Relaxed crystal structures

Ti4Fe5Sb4 (P-43m), relaxed in r2SCAN:
{"group": "P-43m", "cell": {"a": 5.997}, "sites": [["Ti", "4e", 0.2455, 0.2455, 0.2455], ["Sb", "4e", 0.7565, 0.7565, 0.7565], ["Fe", "1a", 0, 0, 0], ["Fe", "3c", 0, 0.5, 0.5], ["Fe", "1b", 0.5, 0.5, 0.5]]}

TiFeSb (P63mc), relaxed in r2SCAN:
{"group": "P6_3mc", "cell": {"a": 4.248, "c": 6.586}, "sites": [["Ti", "2a", 0, 0, 0], ["Sb", "2b", "1/3", "2/3", 0.2486], ["Fe", "2b", "1/3", "2/3", 0.6367]]}
